Relaxed crystal structures

ZrWMoO7 (C2/m), relaxed in r2SCAN+rVV10:
{"group": "C2/m", "cell": {"a": 9.594, "b": 5.708, "c": 11.905, "beta": 104.42}, "sites": [["Zr", "4i", 0.1776, 0, 0.0297], ["W", "4i", 0.2982, 0, 0.3915], ["Mo", "4i", 0.0948, 0, 0.7668], ["O", "4i", 0.0173, 0, 0.1097], ["O", "4i", 0.1079, 0, 0.3305], ["O", "4i", 0.3346, 0, 0.5413], ["O", "8j", 0.1226, 0.2454, 0.6572], ["O", "8j", 0.2073, 0.2277, 0.8881]]}

ZrWMoO7 (P21), relaxed in r2SCAN+rVV10:
{"group": "P2_1", "cell": {"a": 17.405, "b": 4.871, "c": 5.561, "beta": 88.62}, "sites": [["Mo", "2a", 0.0631, 0.008, 0.645], ["Mo", "2a", 0.0627, 0.4855, 0.1431], ["Zr", "2a", 0.2164, -0.0138, 0.3055], ["W", "2a", 0.2187, 0.5009, 0.8107], ["W", "2a", 0.4192, 0.0565, 0.4222], ["Zr", "2a", 0.4212, 0.5754, 0.925], ["O", "2a", 0.0325, 0.7066, 0.4331], ["O", "2a", 0.0318, 0.7896, 0.934], ["O", "2a", 0.1067, 0.3158, 0.8317], ["O", "2a", 0.106, 0.186, 0.3354], ["O", "2a", 0.1681, 0.6738, 0.1196], ["O", "2a", 0.1689, 0.8061, 0.6436], ["O", "2a", 0.2401, 0.3265, 0.5369], ["O", "2a", 0.2409, 0.214, 1.0155], ["O", "2a", 0.3298, 0.8781, 0.3687], ["O", "2a", 0.3077, 0.6831, 0.8626], ["O", "2a", 0.3987, 0.3449, 0.2178], ["O", "2a", 0.3967, 0.2277, 0.6968], ["O", "2a", 0.4683, 0.7448, 0.585], ["O", "2a", 0.4698, 0.886, 0.1147]]}

ZrWMoO7 (Cm), relaxed in r2SCAN+rVV10:
{"group": "Cm", "cell": {"a": 21.001, "b": 3.824, "c": 11.981, "beta": 121.8}, "sites": [["W", "2a", 0, 0, 0], ["W", "2a", 0.1742, 0, -0.0282], ["W", "2a", 0.8228, 0, 0.0127], ["Mo", "2a", 0.9318, 0, 0.3922], ["Mo", "2a", 0.0639, 0, 0.5863], ["Mo", "2a", 0.1115, 0, 0.3649], ["Zr", "2a", 0.8846, 0, 0.6252], ["Zr", "2a", 0.288, 0, 0.349], ["Zr", "2a", 0.7062, 0, 0.636], ["O", "2a", 0.0012, 0.5, 0.0019], ["O", "2a", 0.922, 0.5, 0.3848], ["O", "2a", 0.0807, 0.5, 0.595], ["O", "2a", 0.1182, 0.5, 0.3902], ["O", "2a", 0.8673, 0.5, 0.5606], ["O", "2a", 0.3289, 0.5, 0.3855], ["O", "2a", 0.6656, 0.5, 0.5807], ["O", "2a", 0.7983, 0.5, -0.001], ["O", "2a", 0.2019, 0.5, -0.0184], ["O", "2a", 0.0554, 0, 0.1836], ["O", "2a", 0.944, 0, 0.8167], ["O", "2a", 0.8696, 0, 0.1901], ["O", "2a", 0.1273, 0, 0.7923], ["O", "2a", 0.2409, 0, 0.1548], ["O", "2a", 0.7585, 0, 0.8249], ["O", "2a", 0.9056, 0, 0.006], ["O", "2a", 0.0937, 0, -0.016], ["O", "2a", 0.0249, 0, 0.3915], ["O", "2a", 0.9751, 0, 0.5903], ["O", "2a", 0.2016, 0, 0.3628], ["O", "2a", 0.7836, 0, 0.6011]]}

ZrWMoO7 (P1), relaxed in r2SCAN+rVV10:
{"group": "P1", "cell": {"a": 9.191, "b": 4.882, "c": 5.514, "alpha": 90.49, "beta": 90.14, "gamma": 74.28}, "sites": [["Mo", "1a", 0.968, 0.016, 0.028], ["Mo", "1a", 0.7192, 0.143, 0.2644], ["Zr", "1a", 0.2832, 0.8455, 0.6975], ["Zr", "1a", -0.0012, 0.4791, 0.5251], ["W", "1a", 0.3091, 0.3499, 0.192], ["W", "1a", 0.6772, 0.681, 0.7713], ["O", "1a", 0.0597, 0.2708, 0.1925], ["O", "1a", 0.0642, 0.115, 0.7189], ["O", "1a", 0.8983, 0.7378, 0.8134], ["O", "1a", 0.9118, 0.8484, 0.3194], ["O", "1a", 0.2042, 0.5673, 0.4889], ["O", "1a", 0.191, 0.6965, 1.0251], ["O", "1a", 0.7787, 0.425, 0.4936], ["O", "1a", 0.7766, 0.3298, 0.9644], ["O", "1a", 0.3381, 0.1542, 0.9121], ["O", "1a", 0.3282, 0.0427, 0.3929], ["O", "1a", 0.647, 0.8921, 0.053], ["O", "1a", 0.6475, 0.9707, 0.5574], ["O", "1a", 0.4984, 0.595, 0.7541], ["O", "1a", 0.4897, 0.405, 0.2375]]}

ZrWMoO7 (P21), relaxed in r2SCAN+rVV10:
{"group": "P2_1", "cell": {"a": 34.821, "b": 4.867, "c": 5.564, "beta": 88.55}, "sites": [["Mo", "2a", 0.0372, 0.508, 0.0895], ["Mo", "2a", 0.0371, 0.9896, 0.5888], ["Mo", "2a", 0.1003, 0.0076, 0.3793], ["Mo", "2a", 0.1001, 0.4872, 0.8763], ["Zr", "2a", 0.1769, 0.9872, 0.0397], ["W", "2a", 0.1782, 0.5012, 0.5449], ["W", "2a", 0.2783, 0.0572, 0.1549], ["Zr", "2a", 0.2794, 0.5762, 0.6577], ["W", "2a", 0.3591, 0.5573, 0.31], ["Zr", "2a", 0.3582, 0.0761, 0.8074], ["W", "2a", 0.4596, 0.0044, 0.9224], ["Zr", "2a", 0.4606, 0.4857, 0.4251], ["O", "2a", 0.0153, 0.809, 0.8985], ["O", "2a", 0.0154, 0.6889, 0.3985], ["O", "2a", 0.053, 0.2096, 0.3027], ["O", "2a", 0.0528, 0.288, 0.8029], ["O", "2a", 0.085, 0.7094, 0.1655], ["O", "2a", 0.0844, 0.7878, 0.6664], ["O", "2a", 0.1222, 0.3148, 0.5663], ["O", "2a", 0.1219, 0.1879, 0.0699], ["O", "2a", 0.1528, 0.6751, 0.8527], ["O", "2a", 0.1532, 0.8064, 0.3772], ["O", "2a", 0.1889, 0.3272, 0.271], ["O", "2a", 0.1894, 0.2147, 0.7494], ["O", "2a", 0.2336, 0.8789, 0.1019], ["O", "2a", 0.2226, 0.6843, 0.5959], ["O", "2a", 0.2681, 0.3459, 0.9505], ["O", "2a", 0.2671, 0.2288, 0.4295], ["O", "2a", 0.3029, 0.7458, 0.3176], ["O", "2a", 0.3037, 0.8868, 0.8475], ["O", "2a", 0.3346, 0.2459, 0.1475], ["O", "2a", 0.3338, 0.3867, 0.6177], ["O", "2a", 0.3694, 0.8457, 0.5147], ["O", "2a", 0.3704, 0.7285, 0.0354], ["O", "2a", 0.4038, 0.3788, 0.3628], ["O", "2a", 0.4149, 0.1831, 0.8698], ["O", "2a", 0.4493, 0.716, 0.7179], ["O", "2a", 0.4484, 0.8333, 0.1972], ["O", "2a", 0.4842, 0.316, 0.0851], ["O", "2a", 0.4849, 0.175, 0.6149]]}

ZrWMoO7 (P21), relaxed in r2SCAN+rVV10:
{"group": "P2_1", "cell": {"a": 34.406, "b": 4.993, "c": 5.473, "beta": 92.23}, "sites": [["Mo", "2a", 0.0374, 0.5083, 0.1012], ["Mo", "2a", 0.0372, 0.9902, 0.6006], ["Mo", "2a", 0.1009, 0.008, 0.4116], ["Mo", "2a", 0.1005, 0.4878, 0.9059], ["Zr", "2a", 0.1764, 0.9866, 0.0966], ["W", "2a", 0.1801, 0.498, 0.603], ["W", "2a", 0.2787, 0.0858, 0.2071], ["W", "2a", 0.2853, 0.5855, 0.6987], ["Zr", "2a", 0.3863, 0.4596, 0.829], ["W", "2a", 0.3837, -0.0172, 0.3222], ["Zr", "2a", 0.4663, 0.9521, 0.0087], ["Zr", "2a", 0.4657, 0.5141, 0.5035], ["O", "2a", 0.0159, 0.8144, 0.9088], ["O", "2a", 0.0161, 0.6839, 0.409], ["O", "2a", 0.0528, 0.2047, 0.3144], ["O", "2a", 0.0525, 0.2941, 0.8138], ["O", "2a", 0.086, 0.7048, 0.1963], ["O", "2a", 0.0853, 0.7929, 0.6975], ["O", "2a", 0.1222, 0.3183, 0.5995], ["O", "2a", 0.1213, 0.1841, 0.1026], ["O", "2a", 0.1546, 0.6666, 0.903], ["O", "2a", 0.155, 0.8094, 0.4318], ["O", "2a", 0.1884, 0.3339, 0.3234], ["O", "2a", 0.1898, 0.2095, 0.8028], ["O", "2a", 0.233, 0.9035, 0.1743], ["O", "2a", 0.2275, 0.6534, 0.6683], ["O", "2a", 0.2693, 0.3449, -0.0111], ["O", "2a", 0.2686, 0.2644, 0.4796], ["O", "2a", 0.295, 0.844, 0.9174], ["O", "2a", 0.295, 0.7639, 0.4249], ["O", "2a", 0.3301, 0.3938, 0.7291], ["O", "2a", 0.3372, 0.1527, 0.2402], ["O", "2a", 0.3738, 0.8291, 0.6031], ["O", "2a", 0.3732, 0.7, 0.1212], ["O", "2a", 0.4124, 0.159, 0.0278], ["O", "2a", 0.411, 0.2981, 0.5033], ["O", "2a", 0.4391, 0.6488, 0.8303], ["O", "2a", 0.4386, 0.8245, 0.3375], ["O", "2a", 0.4918, 0.2277, 0.774], ["O", "2a", 0.4916, 0.238, 0.2751]]}

ZrWMoO7 (P-1), relaxed in r2SCAN+rVV10:
{"group": "P-1", "cell": {"a": 17.374, "b": 4.875, "c": 5.567, "alpha": 89.29, "beta": 88.68, "gamma": 87.87}, "sites": [["Mo", "2i", 0.0632, 0.0009, 0.896], ["Mo", "2i", 0.0627, 0.4782, 0.3925], ["Zr", "2i", 0.2164, 0.953, 0.5577], ["W", "2i", 0.2192, 0.4688, 0.0609], ["W", "2i", 0.4192, 0.0111, 0.6699], ["Zr", "2i", 0.4219, 0.5266, 0.1763], ["O", "2i", 0.033, 0.7036, 0.6822], ["O", "2i", 0.0314, 0.7865, 0.1846], ["O", "2i", 0.1064, 0.3012, 0.083], ["O", "2i", 0.1066, 0.1716, 0.5854], ["O", "2i", 0.1689, 0.6504, 0.3692], ["O", "2i", 0.1688, 0.7835, 0.8944], ["O", "2i", 0.24, 0.2938, 0.7882], ["O", "2i", 0.2414, 0.1799, 0.2666], ["O", "2i", 0.3306, 0.8358, 0.6165], ["O", "2i", 0.3081, 0.6413, 0.11], ["O", "2i", 0.395, 0.3017, 0.4683], ["O", "2i", 0.3991, 0.1829, 0.9442], ["O", "2i", 0.4683, 0.6896, 0.8393], ["O", "2i", 0.4699, 0.8372, 0.3573]]}

ZrWMoO7 (P-1), relaxed in r2SCAN+rVV10:
{"group": "P-1", "cell": {"a": 34.709, "b": 4.876, "c": 5.568, "alpha": 89.27, "beta": 88.53, "gamma": 87.81}, "sites": [["Mo", "2i", 0.0372, 0.9789, 0.8387], ["Mo", "2i", 0.0373, 0.4973, 0.3394], ["Mo", "2i", 0.1006, 0.9783, 0.6286], ["Mo", "2i", 0.1004, 0.4579, 0.1262], ["Zr", "2i", 0.1774, 0.9315, 0.2903], ["W", "2i", 0.1787, 0.4463, 0.7932], ["W", "2i", 0.2788, 0.9885, 0.4011], ["Zr", "2i", 0.2801, 0.5039, 0.907], ["W", "2i", 0.3596, 0.9654, 0.0594], ["Zr", "2i", 0.3585, 0.4496, 0.5531], ["W", "2i", 0.4597, 0.5116, 0.671], ["Zr", "2i", 0.4607, 0.0273, 0.1768], ["O", "2i", 0.0156, 0.6861, 0.6474], ["O", "2i", 0.0152, 0.8055, 0.1489], ["O", "2i", 0.0529, 0.2725, 0.0538], ["O", "2i", 0.0532, 0.1947, 0.5522], ["O", "2i", 0.0853, 0.6848, 0.4144], ["O", "2i", 0.0846, 0.7629, 0.9165], ["O", "2i", 0.1224, 0.2785, 0.8167], ["O", "2i", 0.1225, 0.1518, 0.3194], ["O", "2i", 0.1535, 0.6292, 0.102], ["O", "2i", 0.1534, 0.761, 0.6267], ["O", "2i", 0.1893, 0.2714, 0.5207], ["O", "2i", 0.19, 0.1581, -0.0007], ["O", "2i", 0.2345, 0.8133, 0.3481], ["O", "2i", 0.2232, 0.6193, 0.8418], ["O", "2i", 0.2668, 0.279, 0.1991], ["O", "2i", 0.2686, 0.1605, 0.6753], ["O", "2i", 0.3034, 0.667, 0.5695], ["O", "2i", 0.3042, 0.8146, 0.0873], ["O", "2i", 0.3351, 0.2872, 0.8902], ["O", "2i", 0.3342, 0.1398, 0.373], ["O", "2i", 0.3717, 0.6752, 0.2612], ["O", "2i", 0.3698, 0.7934, 0.7853], ["O", "2i", 0.4037, 0.1419, 0.113], ["O", "2i", 0.4155, 0.3351, 0.617], ["O", "2i", 0.4475, 0.8018, 0.4689], ["O", "2i", 0.4494, 0.6837, 0.945], ["O", "2i", 0.4842, 0.19, 0.8397], ["O", "2i", 0.485, 0.3374, 0.357]]}

ZrWMoO7 (P-1), relaxed in r2SCAN+rVV10:
{"group": "P-1", "cell": {"a": 17.681, "b": 4.947, "c": 5.49, "alpha": 89.96, "beta": 94.53, "gamma": 87.32}, "sites": [["Mo", "2i", 0.063, 0.0001, 0.9193], ["Mo", "2i", 0.0606, 0.4789, 0.4043], ["Zr", "2i", 0.2044, 0.9636, 0.6127], ["W", "2i", 0.2249, 0.4734, 0.1297], ["W", "2i", 0.4001, -0.0465, 0.7538], ["Zr", "2i", 0.4404, 0.4412, 0.2441], ["O", "2i", 0.0341, 0.6973, 0.6963], ["O", "2i", 0.0307, 0.7881, 0.1949], ["O", "2i", 0.1031, 0.2942, 0.1114], ["O", "2i", 0.1009, 0.1671, 0.6122], ["O", "2i", 0.1684, 0.6404, 0.4125], ["O", "2i", 0.1701, 0.7806, 0.9494], ["O", "2i", 0.2361, 0.287, 0.8562], ["O", "2i", 0.2386, 0.176, 0.3349], ["O", "2i", 0.3142, 0.7894, 0.7078], ["O", "2i", 0.3175, 0.5983, 0.1971], ["O", "2i", 0.3954, 0.2226, 0.5371], ["O", "2i", 0.3886, 0.16, 0.0227], ["O", "2i", 0.4675, 0.7251, 0.982], ["O", "2i", 0.4613, 0.7275, 0.5383]]}

ZrTiW2Mo2O14 (P-1), no spin, relaxed in r2SCAN+rVV10:
{"group": "P-1", "cell": {"a": 17.477, "b": 4.838, "c": 5.537, "alpha": 89.73, "beta": 99, "gamma": 88.76}, "sites": [["Mo", "2i", 0.0641, 0.0058, 0.9342], ["Mo", "2i", 0.0629, 0.4813, 0.4259], ["Zr", "2i", 0.2158, 0.9684, 0.6832], ["W", "2i", 0.2248, 0.4846, 0.1907], ["W", "2i", 0.4238, 0.0022, 0.7826], ["Ti", "2i", 0.4259, 0.5023, 0.2699], ["O", "2i", 0.034, 0.7014, 0.7044], ["O", "2i", 0.0317, 0.7912, 0.2045], ["O", "2i", 0.107, 0.3078, 0.1409], ["O", "2i", 0.1062, 0.1746, 0.643], ["O", "2i", 0.1718, 0.6557, 0.4633], ["O", "2i", 0.1718, 0.7962, 0.996], ["O", "2i", 0.2408, 0.3105, 0.9204], ["O", "2i", 0.243, 0.1873, 0.3989], ["O", "2i", 0.3308, 0.8529, 0.7895], ["O", "2i", 0.3192, 0.6355, 0.2746], ["O", "2i", 0.4029, 0.212, 0.5188], ["O", "2i", 0.4022, 0.3017, 0.0078], ["O", "2i", 0.4673, 0.8207, 1.1299], ["O", "2i", 0.4696, 0.6981, 0.6441]]}

ZrWMoO7 (P-1), relaxed in r2SCAN+rVV10:
{"group": "P-1", "cell": {"a": 17.767, "b": 4.879, "c": 5.56, "alpha": 90.02, "beta": 99.49, "gamma": 87.49}, "sites": [["Mo", "2i", 0.0628, 0.0003, 0.9338], ["Mo", "2i", 0.062, 0.4774, 0.4289], ["Zr", "2i", 0.2144, 0.9529, 0.6893], ["W", "2i", 0.218, 0.4674, 0.195], ["W", "2i", 0.4191, 0.0107, 0.7982], ["Zr", "2i", 0.4227, 0.5253, 0.292], ["O", "2i", 0.0328, 0.7025, 0.7029], ["O", "2i", 0.0313, 0.7868, 0.203], ["O", "2i", 0.1053, 0.3001, 0.1449], ["O", "2i", 0.1052, 0.1703, 0.6476], ["O", "2i", 0.1677, 0.6495, 0.4689], ["O", "2i", 0.168, 0.7814, 0.9946], ["O", "2i", 0.2374, 0.2882, 0.932], ["O", "2i", 0.2389, 0.1788, 0.4109], ["O", "2i", 0.3299, 0.8426, 0.7959], ["O", "2i", 0.3074, 0.6338, 0.2837], ["O", "2i", 0.4008, 0.1864, 0.513], ["O", "2i", 0.3966, 0.3025, 0.9854], ["O", "2i", 0.4692, 0.8364, 0.1277], ["O", "2i", 0.4681, 0.69, 0.6465]]}

ZrWMoO7 (P1), relaxed in r2SCAN+rVV10:
{"group": "P1", "cell": {"a": 34.448, "b": 5.027, "c": 5.478, "alpha": 90.02, "beta": 93.13, "gamma": 90.16}, "sites": [["Mo", "1a", 0.0374, 0.508, 0.105], ["Mo", "1a", 0.0372, 0.99, 0.604], ["Mo", "1a", 0.1008, 0.0092, 0.421], ["Mo", "1a", 0.1004, 0.4887, 0.9147], ["Mo", "1a", 0.963, 0.0072, 0.8949], ["Mo", "1a", 0.963, 0.488, 0.3945], ["Mo", "1a", 0.8996, 0.5015, 0.5825], ["Mo", "1a", 0.8996, 0.9912, 0.0825], ["Zr", "1a", 0.1758, 0.9903, 0.1113], ["Zr", "1a", 0.5952, 0.4697, 0.0003], ["Zr", "1a", 0.6747, 0.964, 0.1842], ["Zr", "1a", 0.6742, 0.5243, 0.6798], ["Zr", "1a", 0.7422, 0.4644, 0.1776], ["Zr", "1a", 0.7423, 0.0233, 0.6784], ["Zr", "1a", 0.8234, 0.9865, 0.394], ["Zr", "1a", 0.8234, 0.5036, 0.8941], ["W", "1a", 0.1799, 0.5011, 0.6192], ["W", "1a", 0.2781, 0.0907, 0.2322], ["W", "1a", 0.2856, 0.5875, 0.7243], ["W", "1a", 0.3902, 0.4786, 0.7908], ["W", "1a", 0.383, 0.9777, 0.2995], ["W", "1a", 0.4879, 0.0949, 0.3669], ["W", "1a", 0.4944, 0.5967, 0.8583], ["W", "1a", 0.5926, 0.9913, 0.4931], ["O", "1a", 0.0159, 0.8103, 0.9084], ["O", "1a", 0.0159, 0.687, 0.4083], ["O", "1a", 0.0528, 0.2064, 0.3211], ["O", "1a", 0.0525, 0.2922, 0.8205], ["O", "1a", 0.0858, 0.7069, 0.2028], ["O", "1a", 0.0851, 0.7919, 0.7038], ["O", "1a", 0.1217, 0.3177, 0.6114], ["O", "1a", 0.121, 0.1871, 0.1145], ["O", "1a", 0.1543, 0.6693, 0.9163], ["O", "1a", 0.1547, 0.8105, 0.445], ["O", "1a", 0.9843, 0.3092, 0.0923], ["O", "1a", 0.9843, 0.1863, 0.5918], ["O", "1a", 0.9468, 0.711, 0.6708], ["O", "1a", 0.9468, 0.7835, 0.1708], ["O", "1a", 0.9153, 0.217, 0.8046], ["O", "1a", 0.9153, 0.2764, 0.3045], ["O", "1a", 0.877, 0.7844, 0.3646], ["O", "1a", 0.877, 0.7073, 0.8647], ["O", "1a", 0.8456, 0.169, 0.0794], ["O", "1a", 0.8456, 0.3216, 0.5795], ["O", "1a", 0.1879, 0.3351, 0.3416], ["O", "1a", 0.1892, 0.2146, 0.821], ["O", "1a", 0.2322, 0.9091, 0.1967], ["O", "1a", 0.2273, 0.6529, 0.6872], ["O", "1a", 0.2695, 0.3483, 0.0118], ["O", "1a", 0.2698, 0.2654, 0.5099], ["O", "1a", 0.2928, 0.8483, 0.9399], ["O", "1a", 0.2936, 0.7638, 0.4503], ["O", "1a", 0.3337, 0.4312, 0.7638], ["O", "1a", 0.3345, 0.1366, 0.2587], ["O", "1a", 0.3975, 0.2166, 0.0049], ["O", "1a", 0.3974, 0.3092, 0.511], ["O", "1a", 0.3753, 0.7158, 0.0846], ["O", "1a", 0.3754, 0.8083, 0.5792], ["O", "1a", 0.4383, 0.6417, 0.8323], ["O", "1a", 0.4393, 0.9351, 0.3254], ["O", "1a", 0.4797, 0.355, 0.1525], ["O", "1a", 0.4786, 0.2677, 0.6401], ["O", "1a", 0.5036, 0.8543, 0.0781], ["O", "1a", 0.5028, 0.7693, 0.5802], ["O", "1a", 0.5392, 0.4054, 0.893], ["O", "1a", 0.5459, 0.1585, 0.4063], ["O", "1a", 0.5825, 0.8386, 0.772], ["O", "1a", 0.5821, 0.7107, 0.2903], ["O", "1a", 0.621, 0.1695, 0.2004], ["O", "1a", 0.6195, 0.3085, 0.6757], ["O", "1a", 0.6477, 0.6603, 0.0041], ["O", "1a", 0.6472, 0.837, 0.5136], ["O", "1a", 0.6997, 0.2365, 0.9509], ["O", "1a", 0.7004, 0.2523, 0.4513], ["O", "1a", 0.7161, 0.7414, 0.4048], ["O", "1a", 0.7171, 0.7444, 0.9037], ["O", "1a", 0.7704, 0.1683, 0.3587], ["O", "1a", 0.7705, 0.3179, 0.8605], ["O", "1a", 0.7957, 0.671, 0.1826], ["O", "1a", 0.7957, 0.817, 0.6821]]}

ZrWMoO7 (P-1), relaxed in r2SCAN:
{"group": "P-1", "cell": {"a": 17.455, "b": 4.89, "c": 5.593, "alpha": 89.27, "beta": 89.11, "gamma": 87.89}, "sites": [["Mo", "2i", 0.063, 0.0011, 0.8982], ["Mo", "2i", 0.0623, 0.4783, 0.3939], ["Zr", "2i", 0.2151, 0.9549, 0.5635], ["W", "2i", 0.2187, 0.4696, 0.0673], ["W", "2i", 0.4191, 0.0105, 0.6669], ["Zr", "2i", 0.4226, 0.5251, 0.1746], ["O", "2i", 0.0327, 0.7056, 0.6811], ["O", "2i", 0.0309, 0.7845, 0.1835], ["O", "2i", 0.1058, 0.2984, 0.0878], ["O", "2i", 0.1062, 0.1739, 0.59], ["O", "2i", 0.1684, 0.6525, 0.3721], ["O", "2i", 0.1683, 0.7812, 0.8981], ["O", "2i", 0.2388, 0.29, 0.7986], ["O", "2i", 0.2402, 0.1831, 0.2757], ["O", "2i", 0.3299, 0.8412, 0.6192], ["O", "2i", 0.3082, 0.6368, 0.1129], ["O", "2i", 0.3958, 0.2996, 0.4637], ["O", "2i", 0.4003, 0.1864, 0.938], ["O", "2i", 0.4681, 0.6914, 0.8392], ["O", "2i", 0.4694, 0.8351, 0.3587]]}
